Relaxed structures from a DFT study of the gas-phase reaction Al(CH3)3 + Si(OCH3)(OSiH3)3 → Al(OSi(OSiH3)3)(CH3)2 + C2H6; second reactant: a molecular model of a methoxy group, surface modeled: silica

They can include metastable forms and fragments. Learned potentials proposed many of the starting structures.

The reactants' complex (1 Al, 4 C, 21 H, 4 O and 4 Si atoms, singlet), relaxed in ωB97X-D3(BJ):
34
pbc="F F F"
Al -1.121 1.192 0.904
C -2.267 -0.423 0.857
H -2.814 -0.455 1.818
H -3.038 -0.343 0.072
H -1.804 -1.416 0.746
C 0.04 1.434 2.483
H -0.56 1.436 3.411
H 0.786 0.627 2.599
H 0.592 2.39 2.47
C -1.971 2.801 0.139
H -2.21 2.677 -0.933
H -2.934 2.986 0.649
H -1.385 3.731 0.243
C 1.253 1.856 -0.589
H 1.647 1.885 -1.612
H 2.068 1.701 0.132
H 0.731 2.794 -0.361
O 0.284 0.788 -0.477
Si 0.73 -0.79 -0.812
O -0.457 -1.488 -1.626
Si -1.8 -1.176 -2.532
H -2.157 0.258 -2.427
H -2.907 -2.033 -2.055
H -1.484 -1.508 -3.944
O 2.077 -0.692 -1.701
Si 3.63 -1.21 -1.493
H 4.258 -0.459 -0.376
H 4.359 -0.938 -2.754
H 3.65 -2.662 -1.192
O 1.072 -1.555 0.557
Si 0.535 -2.614 1.703
H -0.066 -1.875 2.834
H 1.717 -3.379 2.167
H -0.456 -3.539 1.101
